Relaxed surfaces of Te3Bi4Au (R-3m)

Miller indices refer to the conventional cell with roughly a = 4.4 Å, c = 93.4 Å. A slab's termination, or an adsorbate's site, needn't be the most stable one. Unless it was free, the lattice is the bulk crystal's, which may come from another functional.

A (0001) slab (2 Au, 8 Bi and 6 Te atoms), relaxed in r2SCAN+D4 with the first 9 atoms held:
16
Lattice="4.3667 0 0 -2.1834 3.7817 0 0 0 43.6629" pbc="T T F"
Bi 0 0 13.102
Te 2.183 1.261 14.849
Bi 0 2.521 17.599
Bi 0 0 19.277
Te 2.183 1.261 22.027
Bi 0 2.521 23.774
Te 0 0 25.821
Bi 2.183 1.261 27.894
Te 0 2.521 29.646
Te 0 0 7.28
Bi 2.183 1.261 8.992
Te 0 2.521 11.059
Bi 0 0 32.211
Au 2.183 1.261 33.509
Au 0 0 35.105
Bi 2.183 1.261 36.345

A (01-12) slab (6 Au, 24 Bi and 18 Te atoms), relaxed in r2SCAN+D4 with the first 18 atoms held:
48
Lattice="4.3667 0 0 0 31.9174 0 0 0 26.5122" pbc="T T F"
Te 0 27.742 11.088
Te 0 2.981 11.655
Te 2.183 20.048 11.743
Bi 0 8.829 12.118
Bi 2.183 25.901 12.206
Au 0 14.467 12.565
Bi 2.183 0.139 12.694
Bi 0 17.341 12.793
Te 2.183 6.663 13.211
Te 0 23.76 13.301
Bi 2.183 13.082 13.72
Bi 0 30.284 13.818
Au 2.183 15.957 13.947
Bi 0 4.523 14.306
Bi 2.183 21.595 14.394
Te 0 10.376 14.77
Te 2.183 27.443 14.858
Te 2.183 2.682 15.425
Te 0 11.085 7.223
Te 2.183 28.134 7.278
Bi 2.183 9.447 8.313
Bi 0 26.519 8.383
Bi 0 1.213 9.217
Bi 2.183 18.118 9.38
Te 0 7.049 9.614
Te 2.183 24.111 9.708
Bi 2.183 31.096 9.831
Bi 0 13.322 10.011
Au 0 16.582 10.034
Bi 2.183 4.978 10.523
Au 2.183 15.012 10.632
Bi 0 22.06 10.655
Te 2.183 10.739 11.057
Te 0 19.685 15.455
Bi 2.183 8.364 15.857
Au 0 15.412 15.88
Bi 0 25.446 15.989
Au 2.183 13.842 16.479
Bi 2.183 17.102 16.502
Bi 0 31.245 16.682
Te 0 6.313 16.804
Te 2.183 23.375 16.899
Bi 0 12.306 17.132
Bi 2.183 29.211 17.295
Bi 2.183 3.905 18.129
Bi 0 20.977 18.199
Te 0 2.29 19.234
Te 2.183 19.339 19.289

A (0001) slab (2 Au, 8 Bi and 6 Te atoms), relaxed in r2SCAN+D4 with the first 10 atoms held:
16
Lattice="4.3667 0 0 -2.1834 3.7817 0 0 0 43.5276" pbc="T T F"
Bi 0 0 13.405
Te 2.183 1.261 15.453
Bi 0 2.521 17.525
Te 0 0 19.277
Bi 2.183 1.261 21.892
Au 0 2.521 23.181
Au 2.183 1.261 24.775
Bi 0 2.521 26.064
Te 0 0 28.679
Bi 2.183 1.261 30.431
Bi 0 0 7.22
Bi 2.183 1.261 8.902
Te 0 2.521 11.66
Te 0 2.521 32.496
Bi 0 0 34.571
Te 2.183 1.261 36.294

A (01-15) slab (6 Au, 24 Bi and 18 Te atoms), relaxed in r2SCAN+D4 with the first 20 atoms held:
48
Lattice="4.3667 0 0 2.1834 32.4359 0 0 0 27.4157" pbc="T T F"
Bi 2.183 30.81 11.398
Bi 2.183 7.071 11.836
Bi 2.183 20.221 11.87
Bi 4.367 28.918 12.308
Te 4.367 4.793 12.67
Te 4.367 18.257 12.767
Au 2.183 12.619 12.935
Te 2.183 25.976 13.01
Bi 2.183 2.54 13.508
Bi 2.183 15.448 13.495
Bi 4.367 11.11 13.921
Bi 4.367 24.017 13.908
Te 4.367 0.581 14.405
Au 4.367 13.938 14.481
Te 2.183 8.3 14.649
Te 2.183 21.764 14.746
Bi 4.367 30.075 15.107
Bi 4.367 6.336 15.545
Bi 4.367 19.486 15.58
Bi 2.183 28.184 16.018
Te 2.183 10.008 7.273
Bi 4.367 8.215 8.141
Te 2.183 5.762 9.134
Te 4.367 26.758 9.275
Bi 4.367 3.495 9.872
Bi 4.367 16.613 10.193
Bi 2.183 25.018 10.191
Bi 2.183 11.766 10.267
Te 2.183 1.467 10.622
Au 2.183 15.008 10.665
Te 4.367 9.119 11.035
Au 4.367 13.381 11.083
Te 4.367 22.508 11.3
Te 2.183 4.103 16.272
Au 2.183 13.172 16.299
Te 2.183 17.452 16.404
Au 4.367 11.558 16.769
Te 4.367 25.224 17.023
Bi 4.367 1.605 17.208
Bi 2.183 9.952 17.229
Bi 4.367 14.75 17.167
Bi 2.183 23.059 17.644
Te 4.367 32.182 17.991
Te 4.367 20.856 18.297
Bi 2.183 28.816 18.949
Bi 2.183 18.365 19.298
Bi 4.367 26.776 19.538
Te 4.367 16.59 20.17

A (10-11) slab (6 Au, 24 Bi and 18 Te atoms), relaxed in r2SCAN+D4 with the first 20 atoms held:
48
Lattice="4.3667 0 0 -2.1834 31.8426 0 0 0 27.3573" pbc="T T F"
Au 2.183 16.743 11.465
Bi 2.183 13.862 11.579
Te 2.183 7.428 11.834
Bi 2.183 0.888 12.093
Bi 0 26.561 12.337
Te 0 20.693 12.57
Te 0 11.299 12.942
Bi 0 5.432 13.175
Bi 2.183 31.104 13.419
Te 2.183 24.565 13.678
Bi 2.183 18.131 13.933
Au 2.183 15.25 14.047
Bi 2.183 9.598 14.271
Te 2.183 3.736 14.503
Te 0 28.406 14.787
Bi 0 22.544 15.02
Au 0 16.892 15.244
Bi 0 14.011 15.358
Te 0 7.577 15.613
Bi 0 1.038 15.872
Te 0 28.235 7.208
Te 0 7.447 8.042
Bi 0 1.519 8.364
Bi 2.183 26.794 8.523
Te 2.183 11.332 9.117
Bi 2.183 5.718 9.311
Bi 0 31.485 9.35
Te 0 24.481 10.044
Bi 0 9.625 10.189
Te 0 3.584 10.505
Bi 0 18.248 10.618
Au 0 15.259 10.758
Te 2.183 28.335 11.072
Bi 2.183 22.584 11.251
Bi 2.183 26.584 16.14
Te 2.183 20.79 16.335
Bi 0 30.92 16.782
Te 2.183 11.578 16.976
Bi 2.183 5.235 17.058
Au 2.183 16.532 17.144
Te 0 24.62 17.293
Bi 0 18.247 17.695
Bi 0 9.782 17.892
Au 0 15.093 18.026
Te 0 3.74 18.354
Bi 2.183 22.412 18.866
Bi 2.183 13.818 19.089
Te 0 20.943 20.176

A (10-14) slab (6 Au, 24 Bi and 18 Te atoms), relaxed in r2SCAN+D4 with the first 18 atoms held:
48
Lattice="4.3667 0 0 0 32.2147 0 0 0 25.4865" pbc="T T F"
Te 2.183 23.541 10.786
Te 2.183 6.306 10.965
Te 0 27.486 11.437
Te 0 10.281 11.612
Bi 2.183 17.181 11.794
Bi 2.183 32.057 11.989
Au 2.183 14.334 12.245
Bi 0 21.692 12.356
Bi 0 4.481 12.531
Bi 2.183 25.958 12.956
Bi 2.183 8.747 13.131
Au 0 16.105 13.241
Bi 0 30.597 13.497
Bi 0 13.258 13.692
Te 2.183 20.159 13.875
Te 2.183 2.953 14.049
Te 0 24.133 14.521
Te 0 6.898 14.7
Te 0 5.828 7.197
Te 2.183 27.062 7.601
Te 2.183 9.786 7.753
Bi 0 16.841 8.147
Bi 0 32.177 8.241
Bi 2.183 4.272 8.691
Bi 2.183 21.052 8.806
Bi 0 8.229 9.043
Bi 0 25.74 9.054
Au 2.183 15.69 9.34
Bi 2.183 30.431 9.455
Te 0 19.368 9.905
Te 0 2.296 10.104
Bi 2.183 12.422 10.136
Au 0 14.243 10.192
Au 2.183 16.196 15.295
Bi 0 18.017 15.351
Te 2.183 28.143 15.382
Te 2.183 11.071 15.581
Bi 0 0.008 16.032
Au 0 14.749 16.147
Bi 2.183 4.699 16.433
Bi 2.183 22.21 16.443
Bi 0 9.387 16.68
Bi 0 26.167 16.795
Bi 2.183 30.476 17.246
Bi 2.183 13.598 17.34
Te 0 20.653 17.733
Te 0 3.377 17.885
Te 2.183 24.611 18.289

A (1 1 -2 27) slab (12 Au, 48 Bi and 36 Te atoms), relaxed in r2SCAN+D4 with the first 34 atoms held:
96
Lattice="7.5634 0 0 -1.2606 37.3964 0 0 0 25.6407" pbc="T T F"
Bi 1.261 9.911 10.945
Bi 0 22.433 10.98
Bi 6.303 27.086 11.287
Au 1.261 35.549 11.381
Bi 0 14.885 11.451
Te 1.261 2.621 11.575
Te 0 7.022 11.727
Bi 5.042 31.948 11.724
Te 6.303 11.398 11.863
Te 6.303 19.8 11.92
Te 5.042 24.175 12.056
Bi 6.303 36.645 12.059
Te 3.782 28.576 12.208
Bi 5.042 16.313 12.332
Au 2.521 33.045 12.402
Bi 6.303 4.112 12.496
Bi 5.042 8.764 12.803
Bi 3.782 21.286 12.838
Bi 2.521 25.938 13.145
Au 5.042 34.401 13.239
Bi 3.782 13.737 13.308
Te 5.042 1.474 13.433
Te 3.782 5.875 13.585
Bi 1.261 30.801 13.582
Te 2.521 10.25 13.721
Te 2.521 18.652 13.777
Te 1.261 23.028 13.914
Bi 2.521 35.498 13.917
Te 0 27.429 14.065
Bi 1.261 15.165 14.19
Au 6.303 31.898 14.259
Bi 2.521 2.964 14.353
Bi 1.261 7.617 14.661
Bi 0 20.139 14.695
Bi 1.216 12.548 7.557
Te 1.289 5.079 7.848
Bi -0.091 16.819 7.826
Te 0.127 9.852 7.942
Bi 6.331 29.566 7.852
Te 6.312 13.983 8.112
Bi 5.205 33.989 8.122
Te 6.375 22.288 8.3
Te 5.217 26.778 8.384
Te 3.827 30.843 8.392
Bi 0.218 1.578 8.799
Bi 5.277 18.557 8.82
Bi 6.518 6.447 8.906
Au 0.473 36.695 8.965
Au 2.881 35.082 9.053
Bi 5.123 11.095 9.192
Bi 3.988 23.626 9.258
Au 5.241 36.616 9.306
Te 5.071 3.88 9.519
Bi 2.69 28.217 9.478
Bi 3.768 16.071 9.571
Te 3.829 8.339 9.91
Bi 1.324 32.964 9.856
Te 2.539 21.074 9.976
Bi 4.057 0.355 10.146
Te 2.531 12.646 10.189
Bi 2.583 5.274 10.439
Te 1.272 25.399 10.384
Bi 1.248 17.469 10.46
Te 0.034 29.757 10.479
Au 6.394 34.156 10.604
Au 1.169 33.29 15.037
Te 1.227 0.293 15.162
Bi 0.013 12.581 15.181
Bi 6.241 24.776 15.202
Te -0.011 4.651 15.257
Te 6.293 17.404 15.451
Bi 4.767 29.695 15.495
Te 6.285 8.976 15.665
Te 4.995 21.711 15.731
Bi 6.239 34.482 15.785
Bi 5.056 13.979 16.07
Te 3.753 26.17 16.122
Bi 6.134 1.833 16.163
Au 2.322 30.831 16.335
Bi 4.836 6.423 16.383
Bi 3.701 18.955 16.449
Au 4.682 32.365 16.587
Bi 2.306 23.603 16.735
Au -0.473 30.751 16.676
Bi 3.547 11.493 16.82
Bi 1.043 28.472 16.842
Te 3.736 36.603 17.249
Te 3.607 3.272 17.257
Te 2.449 7.762 17.341
Te 2.512 16.067 17.529
Bi 2.359 33.458 17.519
Te 1.134 20.198 17.699
Bi 2.493 0.484 17.788
Bi 1.352 13.231 17.815
Te -0.029 24.971 17.792
Bi 0.045 17.502 18.083

A (1 1 -2 21) slab (12 Au, 48 Bi and 36 Te atoms), relaxed in r2SCAN+D4 with the first 35 atoms held:
96
Lattice="7.5634 0 0 -1.2606 35.298 0 0 0 26.4459" pbc="T T F"
Te 1.261 10.07 11.166
Te 1.261 30.609 11.344
Au 2.521 5.605 11.444
Bi 5.042 16.308 11.74
Bi 3.782 21.307 11.719
Te 2.521 26.244 11.669
Bi 6.303 11.649 11.925
Bi 0 6.767 12.002
Bi 6.303 2.061 12.164
Bi 6.303 32.477 12.241
Bi 1.261 22.819 12.446
Bi 0 27.818 12.425
Te 2.521 17.882 12.497
Au 3.782 3.223 12.722
Te 3.782 13.517 12.822
Te 3.782 34.057 12.999
Te 5.042 9.124 13.134
Te 5.042 29.664 13.312
Au 6.303 4.66 13.412
Te 6.303 25.298 13.637
Bi 1.261 15.362 13.709
Bi 0 20.361 13.688
Bi 2.521 10.703 13.893
Bi 3.782 5.822 13.97
Bi 2.521 1.116 14.132
Bi 2.521 31.532 14.209
Bi 5.042 21.874 14.414
Bi 3.782 26.873 14.393
Te 6.303 16.937 14.465
Au 0 2.278 14.69
Te 0 12.571 14.79
Te 0 33.111 14.968
Te 1.261 8.179 15.102
Te 1.261 28.719 15.28
Au 2.521 3.714 15.38
Te 1.369 12.053 7.238
Te 2.641 28.418 7.684
Bi 6.536 13.417 7.998
Bi 5.312 18.983 7.99
Bi 3.613 22.984 8.043
Bi 6.438 3.783 8.414
Te 2.694 20.025 8.467
Bi 0.772 0.292 8.553
Bi 0.171 8.732 8.604
Bi 0.241 29.706 8.557
Au 1.584 6.387 8.918
Te 3.853 15.65 8.883
Te 5.47 0.661 8.968
Bi 1.517 24.882 8.951
Au 4.004 4.895 9.075
Te 5.071 11.1 9.122
Au 6.339 6.491 9.38
Te 5.12 31.697 9.44
Te 6.375 27.361 9.599
Bi 0.01 22.348 9.716
Bi 2.666 12.904 9.798
Bi 1.457 17.383 9.801
Bi 3.888 7.68 10.024
Bi 2.478 2.805 10.087
Bi 2.843 33.536 10.218
Bi 3.881 29.008 10.326
Te -0.015 14.526 10.617
Bi 5.06 23.798 10.562
Te 6.351 18.9 10.681
Au 0.11 4.141 10.857
Te 0.128 34.996 11.311
Te 2.532 24.314 15.615
Bi 3.776 19.421 15.679
Bi 4.959 14.518 15.777
Bi -0.057 4.976 15.92
Bi 6.035 0.165 16.125
Bi 6.251 9.687 16.06
Bi 6.225 30.657 16.272
Te 2.414 15.939 16.385
Bi 1.265 20.935 16.403
Bi -0.046 25.779 16.503
Te 3.68 11.388 16.754
Au 3.618 1.415 16.888
Te 3.719 32.129 16.94
Au 6.006 2.931 16.985
Au 0.824 1.291 17.169
Te 5.057 7.228 17.191
Bi -0.231 18.508 17.334
Te 4.974 27.521 17.277
Bi 2.468 8.841 17.682
Bi 0.831 13.144 17.667
Bi 1.145 34.398 17.665
Bi 3.721 4.163 17.799
Te 6.311 23.281 17.846
Bi 5.221 20.423 18.134
Bi 2.136 29.333 18.135
Bi 3.671 25.062 18.22
Te 6.103 14.803 18.432
Te -0.081 10.535 18.712
Te -0.146 30.981 18.905
Te 1.171 26.697 19.176
